Relaxed structures from a DFT study of Al(N(CH3)2)(iPr-amd) adsorbed on Al-terminated θ-CuAl2(001)

They can include metastable forms and reference structures, such as a clean host or a free molecule. Learned potentials proposed many of the starting structures, and made any amorphous part.

A slab (Al81C10Cu30H23N3), relaxed in rev-vdW-DF2 with the first 60 atoms held:
147
Lattice="13.5152 0 0 0 13.5152 0 0 0 27.5" pbc="T T F"
Al 2.275 0.068 6
Al 5.474 0.428 6
Al 13.447 2.275 6
Al 3.131 2.635 6
Al 7.681 2.771 6
Al 10.88 3.131 6
Al 5.338 4.978 6
Al 8.537 5.338 6
Al 13.087 5.474 6
Al 2.771 5.834 6
Al 10.744 7.681 6
Al 0.428 8.041 6
Al 4.978 8.177 6
Al 8.177 8.537 6
Al 2.635 10.384 6
Al 5.834 10.744 6
Al 10.384 10.88 6
Al 0.068 11.24 6
Al 8.041 13.087 6
Al 11.24 13.447 6
Cu 0 0 7.218
Cu 9.461 1.352 7.218
Cu 5.406 2.703 7.218
Cu 1.352 4.055 7.218
Cu 10.812 5.406 7.218
Cu 6.758 6.758 7.218
Cu 2.703 8.109 7.218
Cu 12.164 9.461 7.218
Cu 8.109 10.812 7.218
Cu 4.055 12.164 7.218
Al 3.987 0.924 8.435
Al 7.186 1.284 8.435
Al 11.736 1.419 8.435
Al 1.419 1.779 8.435
Al 9.393 3.627 8.435
Al 12.591 3.987 8.435
Al 3.627 4.122 8.435
Al 6.826 4.482 8.435
Al 1.284 6.33 8.435
Al 4.482 6.69 8.435
Al 9.033 6.826 8.435
Al 12.232 7.186 8.435
Al 6.69 9.033 8.435
Al 9.889 9.393 8.435
Al 0.924 9.529 8.435
Al 4.122 9.889 8.435
Al 12.096 11.736 8.435
Al 1.779 12.096 8.435
Al 6.33 12.232 8.435
Al 9.529 12.591 8.435
Cu 0 0 9.653
Cu 9.461 1.352 9.653
Cu 5.406 2.703 9.653
Cu 1.352 4.055 9.653
Cu 10.812 5.406 9.653
Cu 6.758 6.758 9.653
Cu 2.703 8.109 9.653
Cu 12.164 9.461 9.653
Cu 8.109 10.812 9.653
Cu 4.055 12.164 9.653
Al 5.441 0.425 10.822
Al 3.111 2.59 10.769
Al 7.67 2.815 10.798
Al 10.935 3.09 10.806
Al 5.332 4.998 10.799
Al 8.546 5.332 10.814
Al 13.079 5.5 10.829
Al 2.798 5.843 10.798
Al 10.732 7.677 10.807
Al 0.416 8.034 10.795
Al 4.985 8.197 10.808
Al 8.195 8.523 10.827
Al 2.615 10.397 10.785
Al 5.8 10.737 10.815
Al 10.376 10.898 10.798
Al 0.095 11.25 10.832
Al 7.967 13.089 10.774
Al 11.237 13.428 10.779
Al 2.24 0.053 10.896
Al 13.489 2.259 10.851
Cu 9.353 1.363 12.081
Cu 5.408 2.727 12.088
Cu 1.339 4.155 12.074
Cu 6.774 6.773 12.126
Cu 2.725 8.108 12.096
Cu 12.16 9.473 12.112
Cu 8.079 10.776 12.116
Cu 10.858 5.344 12.152
Cu 4 12.192 12.158
Cu 0.004 0.085 12.258
Al 3.907 1 13.048
Al 9.288 3.65 13.04
Al 12.571 3.695 12.985
Al 3.657 4.186 13.028
Al 0.969 9.573 13.01
Al 11.957 11.731 13.036
Al 9.434 12.561 13.044
Al 7.089 1.227 13.066
Al 6.814 4.5 13.117
Al 1.21 6.415 13.064
Al 4.486 6.666 13.093
Al 9.077 6.83 13.098
Al 12.23 7.196 13.11
Al 6.561 9.059 13.071
Al 9.877 9.326 13.086
Al 4.071 9.915 13.122
Al 6.313 12.242 13.102
Al 11.36 1.058 13.288
Al 1.574 2.111 13.258
Al 1.787 12.036 13.304
Al 0.124 0.356 14.687
C 12.777 2.679 14.913
N 0.692 2.208 15.046
N 11.977 1.369 15.102
H 2.104 4.501 15.421
N 1.32 12.5 15.352
H 13.246 11.081 15.539
H 3.111 0.111 15.613
H 9.179 1.052 15.556
H 11.284 4.071 15.607
H 12.916 4.734 15.563
C 12.339 3.829 15.81
H 9.682 2.717 15.919
H 2.504 2.042 15.976
H 1.344 10.458 15.968
C 0.685 11.342 16.022
H 3.243 11.898 16.014
H 10.803 12.585 16.013
C 2.582 12.782 16.075
C 1.552 2.543 16.226
C 9.751 1.675 16.263
C 11.195 1.186 16.367
C 1.903 4.027 16.394
C 11.22 13.236 16.798
H 12.443 3.654 16.893
H 1.114 4.597 16.9
H 2.818 4.115 17
H 12.246 12.901 17.017
H 0.495 11.571 17.087
H 2.4 12.999 17.141
H 9.26 1.611 17.246
H 11.705 1.766 17.153
H 0.74 0.902 17.442
C 1.053 1.952 17.551
H 10.624 13.097 17.712
H 0.204 2.517 17.96
H 1.86 1.985 18.3

A slab (Al81C10Cu30H23N3), relaxed in rev-vdW-DF2 with the first 60 atoms held:
147
Lattice="13.5152 0 0 0 13.5152 0 0 0 27.5" pbc="T T F"
Al 2.275 0.068 6
Al 5.474 0.428 6
Al 13.447 2.275 6
Al 3.131 2.635 6
Al 7.681 2.771 6
Al 10.88 3.131 6
Al 5.338 4.978 6
Al 8.537 5.338 6
Al 13.087 5.474 6
Al 2.771 5.834 6
Al 10.744 7.681 6
Al 0.428 8.041 6
Al 4.978 8.177 6
Al 8.177 8.537 6
Al 2.635 10.384 6
Al 5.834 10.744 6
Al 10.384 10.88 6
Al 0.068 11.24 6
Al 8.041 13.087 6
Al 11.24 13.447 6
Cu 0 0 7.218
Cu 9.461 1.352 7.218
Cu 5.406 2.703 7.218
Cu 1.352 4.055 7.218
Cu 10.812 5.406 7.218
Cu 6.758 6.758 7.218
Cu 2.703 8.109 7.218
Cu 12.164 9.461 7.218
Cu 8.109 10.812 7.218
Cu 4.055 12.164 7.218
Al 3.987 0.924 8.435
Al 7.186 1.284 8.435
Al 11.736 1.419 8.435
Al 1.419 1.779 8.435
Al 9.393 3.627 8.435
Al 12.591 3.987 8.435
Al 3.627 4.122 8.435
Al 6.826 4.482 8.435
Al 1.284 6.33 8.435
Al 4.482 6.69 8.435
Al 9.033 6.826 8.435
Al 12.232 7.186 8.435
Al 6.69 9.033 8.435
Al 9.889 9.393 8.435
Al 0.924 9.529 8.435
Al 4.122 9.889 8.435
Al 12.096 11.736 8.435
Al 1.779 12.096 8.435
Al 6.33 12.232 8.435
Al 9.529 12.591 8.435
Cu 0 0 9.653
Cu 9.461 1.352 9.653
Cu 5.406 2.703 9.653
Cu 1.352 4.055 9.653
Cu 10.812 5.406 9.653
Cu 6.758 6.758 9.653
Cu 2.703 8.109 9.653
Cu 12.164 9.461 9.653
Cu 8.109 10.812 9.653
Cu 4.055 12.164 9.653
Al 2.29 0.117 10.797
Al 5.494 0.435 10.809
Al 13.438 2.285 10.813
Al 3.136 2.655 10.84
Al 7.686 2.796 10.805
Al 10.9 3.128 10.815
Al 5.314 4.998 10.797
Al 8.526 5.323 10.81
Al 13.092 5.491 10.809
Al 2.799 5.834 10.799
Al 10.74 7.68 10.814
Al 0.424 8.019 10.81
Al 8.205 8.523 10.784
Al 2.613 10.389 10.782
Al 5.81 10.703 10.842
Al 10.404 10.909 10.805
Al 0.08 11.238 10.807
Al 8.025 13.103 10.81
Al 11.241 13.44 10.815
Al 4.96 8.167 10.909
Cu 0.009 0.006 12.123
Cu 9.47 1.367 12.121
Cu 5.403 2.721 12.116
Cu 1.361 4.058 12.119
Cu 10.813 5.403 12.124
Cu 6.722 6.763 12.141
Cu 2.725 8.088 12.139
Cu 12.167 9.461 12.124
Cu 8.126 10.844 12.11
Cu 4.067 12.203 12.102
Al 3.68 4.295 13.047
Al 6.72 9.078 13.033
Al 9.869 9.331 13.044
Al 1.773 12.058 13.049
Al 3.952 0.963 13.092
Al 7.188 1.296 13.101
Al 11.759 1.47 13.088
Al 1.465 1.778 13.097
Al 9.332 3.651 13.084
Al 12.596 3.955 13.089
Al 6.844 4.484 13.079
Al 1.24 6.334 13.065
Al 9.034 6.847 13.088
Al 12.27 7.174 13.104
Al 0.936 9.565 13.071
Al 12.076 11.746 13.103
Al 6.357 12.326 13.081
Al 9.596 12.599 13.075
Al 3.947 10.006 13.159
Al 4.511 6.783 13.394
Al 5.199 9.147 15.322
N 4.648 7.271 15.362
H 6.636 6.54 15.585
H 2.578 7.729 15.561
H 3.533 12.281 15.601
H 8.353 8.649 15.742
H 8.575 11.141 15.748
H 3.006 6.035 15.947
H 5.357 5.348 15.967
C 5.645 6.413 16.046
C 3.337 7.086 16.031
H 2.036 10.211 16.072
H 9.989 10.278 16.398
N 6.668 9.43 16.568
C 8.929 10.514 16.582
C 8.111 9.22 16.659
C 3.657 12.4 16.69
N 4.612 10.133 16.914
H 4.634 12.876 16.863
H 5.712 6.679 17.116
H 3.411 7.349 17.1
C 2.194 10.396 17.147
H 2.872 13.082 17.053
C 5.884 10.183 17.349
C 3.561 11.033 17.381
H 1.394 11.067 17.491
H 8.876 11.104 17.508
H 2.104 9.44 17.683
H 7.954 7.398 17.849
H 9.592 8.091 17.769
C 8.523 8.339 17.845
H 6.518 12.044 18.191
C 6.331 11.009 18.518
H 3.681 11.185 18.47
H 8.364 8.838 18.812
H 7.253 10.62 18.956
H 5.553 11.042 19.291

A slab (Al81C10Cu30H23N3), relaxed in rev-vdW-DF2 with the first 60 atoms held:
147
Lattice="13.5152 0 0 0 13.5152 0 0 0 27.5" pbc="T T F"
Al 2.275 0.068 6
Al 5.474 0.428 6
Al 13.447 2.275 6
Al 3.131 2.635 6
Al 7.681 2.771 6
Al 10.88 3.131 6
Al 5.338 4.978 6
Al 8.537 5.338 6
Al 13.087 5.474 6
Al 2.771 5.834 6
Al 10.744 7.681 6
Al 0.428 8.041 6
Al 4.978 8.177 6
Al 8.177 8.537 6
Al 2.635 10.384 6
Al 5.834 10.744 6
Al 10.384 10.88 6
Al 0.068 11.24 6
Al 8.041 13.087 6
Al 11.24 13.447 6
Cu 0 0 7.218
Cu 9.461 1.352 7.218
Cu 5.406 2.703 7.218
Cu 1.352 4.055 7.218
Cu 10.812 5.406 7.218
Cu 6.758 6.758 7.218
Cu 2.703 8.109 7.218
Cu 12.164 9.461 7.218
Cu 8.109 10.812 7.218
Cu 4.055 12.164 7.218
Al 3.987 0.924 8.435
Al 7.186 1.284 8.435
Al 11.736 1.419 8.435
Al 1.419 1.779 8.435
Al 9.393 3.627 8.435
Al 12.591 3.987 8.435
Al 3.627 4.122 8.435
Al 6.826 4.482 8.435
Al 1.284 6.33 8.435
Al 4.482 6.69 8.435
Al 9.033 6.826 8.435
Al 12.232 7.186 8.435
Al 6.69 9.033 8.435
Al 9.889 9.393 8.435
Al 0.924 9.529 8.435
Al 4.122 9.889 8.435
Al 12.096 11.736 8.435
Al 1.779 12.096 8.435
Al 6.33 12.232 8.435
Al 9.529 12.591 8.435
Cu 0 0 9.653
Cu 9.461 1.352 9.653
Cu 5.406 2.703 9.653
Cu 1.352 4.055 9.653
Cu 10.812 5.406 9.653
Cu 6.758 6.758 9.653
Cu 2.703 8.109 9.653
Cu 12.164 9.461 9.653
Cu 8.109 10.812 9.653
Cu 4.055 12.164 9.653
Al 2.279 0.088 10.805
Al 5.493 0.424 10.814
Al 13.422 2.297 10.797
Al 3.116 2.613 10.802
Al 7.689 2.788 10.809
Al 10.907 3.132 10.796
Al 5.328 4.981 10.804
Al 8.532 5.315 10.807
Al 2.786 5.825 10.782
Al 10.729 7.684 10.786
Al 4.997 8.21 10.801
Al 8.191 8.534 10.802
Al 2.619 10.4 10.811
Al 5.836 10.738 10.816
Al 10.4 10.93 10.795
Al 0.088 11.246 10.807
Al 8.032 13.098 10.813
Al 11.245 13.468 10.841
Al 13.084 5.465 10.922
Al 0.417 7.992 10.856
Cu 13.507 0.021 12.116
Cu 9.468 1.356 12.119
Cu 5.407 2.701 12.123
Cu 1.311 4.058 12.143
Cu 10.837 5.389 12.143
Cu 6.759 6.757 12.12
Cu 2.719 8.144 12.107
Cu 12.18 9.491 12.106
Cu 8.119 10.821 12.121
Cu 4.062 12.176 12.121
Al 11.785 1.605 13.043
Al 4.466 6.632 13.032
Al 9.88 9.344 13.033
Al 3.931 0.944 13.085
Al 7.188 1.252 13.087
Al 1.446 1.774 13.072
Al 9.358 3.632 13.07
Al 3.628 4.152 13.053
Al 6.868 4.471 13.096
Al 1.437 6.338 13.14
Al 9.043 6.863 13.061
Al 12.159 7.264 13.12
Al 6.674 9.043 13.101
Al 0.958 9.627 13.083
Al 4.193 9.894 13.078
Al 12.062 11.771 13.087
Al 1.779 12.115 13.102
Al 6.352 12.282 13.087
Al 9.577 12.589 13.094
Al 12.621 4.09 13.405
N 12.777 4.559 15.377
Al 13.46 6.401 15.379
H 11.654 9.548 15.412
H 3.32 7.727 15.53
H 1.178 3.656 15.578
H 10.734 5.13 15.555
H 3.151 5.091 15.787
H 11.067 3.417 15.948
H 10.123 7.466 15.855
H 13.317 2.58 15.964
C 0.185 3.614 16.048
C 11.452 4.449 16.033
C 11.701 9.693 16.504
C 3.401 7.769 16.629
H 12.662 10.182 16.729
N 12.666 7.447 16.85
H 10.889 10.377 16.796
C 3.234 5.257 16.873
N 1.215 6.657 16.882
H 4.467 7.732 16.898
C 10.221 7.692 16.93
H 2.995 8.74 16.952
H 0.287 3.866 17.118
H 11.528 4.709 17.104
H 4.303 5.233 17.13
C 11.57 8.343 17.219
H 9.402 8.376 17.198
C 2.629 6.603 17.257
H 2.733 4.43 17.396
H 10.097 6.759 17.498
C 0.331 7.46 17.486
H 11.622 8.525 18.308
H 2.704 6.688 18.357
H 0.571 9.363 18.445
C 0.605 8.294 18.703
H 1.585 8.077 19.138
H 13.35 8.12 19.467

A slab (Al81C10Cu30H23N3), relaxed in rev-vdW-DF2 with the first 60 atoms held:
147
Lattice="13.5152 0 0 0 13.5152 0 0 0 27.5" pbc="T T F"
Al 2.275 0.068 6
Al 5.474 0.428 6
Al 13.447 2.275 6
Al 3.131 2.635 6
Al 7.681 2.771 6
Al 10.88 3.131 6
Al 5.338 4.978 6
Al 8.537 5.338 6
Al 13.087 5.474 6
Al 2.771 5.834 6
Al 10.744 7.681 6
Al 0.428 8.041 6
Al 4.978 8.177 6
Al 8.177 8.537 6
Al 2.635 10.384 6
Al 5.834 10.744 6
Al 10.384 10.88 6
Al 0.068 11.24 6
Al 8.041 13.087 6
Al 11.24 13.447 6
Cu 0 0 7.218
Cu 9.461 1.352 7.218
Cu 5.406 2.703 7.218
Cu 1.352 4.055 7.218
Cu 10.812 5.406 7.218
Cu 6.758 6.758 7.218
Cu 2.703 8.109 7.218
Cu 12.164 9.461 7.218
Cu 8.109 10.812 7.218
Cu 4.055 12.164 7.218
Al 3.987 0.924 8.435
Al 7.186 1.284 8.435
Al 11.736 1.419 8.435
Al 1.419 1.779 8.435
Al 9.393 3.627 8.435
Al 12.591 3.987 8.435
Al 3.627 4.122 8.435
Al 6.826 4.482 8.435
Al 1.284 6.33 8.435
Al 4.482 6.69 8.435
Al 9.033 6.826 8.435
Al 12.232 7.186 8.435
Al 6.69 9.033 8.435
Al 9.889 9.393 8.435
Al 0.924 9.529 8.435
Al 4.122 9.889 8.435
Al 12.096 11.736 8.435
Al 1.779 12.096 8.435
Al 6.33 12.232 8.435
Al 9.529 12.591 8.435
Cu 0 0 9.653
Cu 9.461 1.352 9.653
Cu 5.406 2.703 9.653
Cu 1.352 4.055 9.653
Cu 10.812 5.406 9.653
Cu 6.758 6.758 9.653
Cu 2.703 8.109 9.653
Cu 12.164 9.461 9.653
Cu 8.109 10.812 9.653
Cu 4.055 12.164 9.653
Al 2.286 0.095 10.784
Al 3.136 2.611 10.791
Al 7.675 2.752 10.816
Al 10.92 3.112 10.792
Al 5.309 4.986 10.8
Al 8.527 5.309 10.806
Al 13.098 5.482 10.819
Al 2.778 5.826 10.815
Al 10.739 7.691 10.819
Al 0.424 8.032 10.822
Al 4.974 8.188 10.818
Al 8.21 8.532 10.808
Al 2.598 10.401 10.794
Al 5.819 10.718 10.754
Al 10.391 10.908 10.78
Al 11.222 13.429 10.793
Al 5.501 0.438 10.895
Al 13.472 2.266 10.86
Al 0.056 11.252 10.852
Al 8.033 13.099 10.903
Cu 0 0.003 12.145
Cu 9.455 1.315 12.14
Cu 5.389 2.699 12.121
Cu 1.354 4.027 12.133
Cu 10.819 5.417 12.122
Cu 6.76 6.779 12.129
Cu 2.704 8.111 12.129
Cu 12.176 9.479 12.127
Cu 8.169 10.823 12.124
Cu 4.024 12.225 12.109
Al 6.61 9.085 13.019
Al 11.844 11.811 13.026
Al 6.295 12.099 12.995
Al 11.749 1.467 13.058
Al 1.699 1.684 13.052
Al 9.393 3.657 13.061
Al 12.578 3.945 13.1
Al 3.62 4.122 13.096
Al 6.857 4.521 13.065
Al 1.247 6.323 13.089
Al 4.46 6.617 13.091
Al 9.061 6.903 13.091
Al 12.284 7.188 13.089
Al 9.916 9.401 13.112
Al 0.951 9.594 13.091
Al 4.12 9.923 13.08
Al 1.773 12.081 13.088
Al 7.325 1.772 13.358
Al 4.239 0.878 13.46
Al 9.349 12.665 13.477
Al 6.7 13.476 15.088
H 9.654 1.432 15.271
N 4.829 0.634 15.424
N 8.797 13.08 15.431
H 3.859 12.262 15.561
H 5.488 2.64 15.676
H 11.55 13.248 15.692
H 6.97 9.33 15.813
H 2.853 0.131 16.068
C 9.601 0.668 16.068
C 4.783 1.932 16.137
H 3.768 2.367 16.094
C 3.877 13.229 16.087
H 9.3 10.089 16.23
C 8.401 12.024 16.266
N 7.097 12.003 16.394
C 11.037 0.317 16.473
H 11.604 1.249 16.619
H 5.296 11.07 16.643
H 10.403 11.389 16.69
C 9.379 11.026 16.808
C 6.721 9.518 16.87
H 7.846 1.622 16.953
H 5.871 8.866 17.122
C 6.297 10.973 17.087
H 4.156 13.068 17.143
H 5.055 1.803 17.201
C 8.848 1.272 17.253
H 11.075 13.27 17.419
H 7.57 9.215 17.496
H 9.398 2.142 17.642
H 9.19 10.786 17.864
H 8.736 0.547 18.075
C 6.194 11.329 18.573
H 5.837 12.361 18.71
H 5.492 10.649 19.077
H 7.172 11.238 19.069
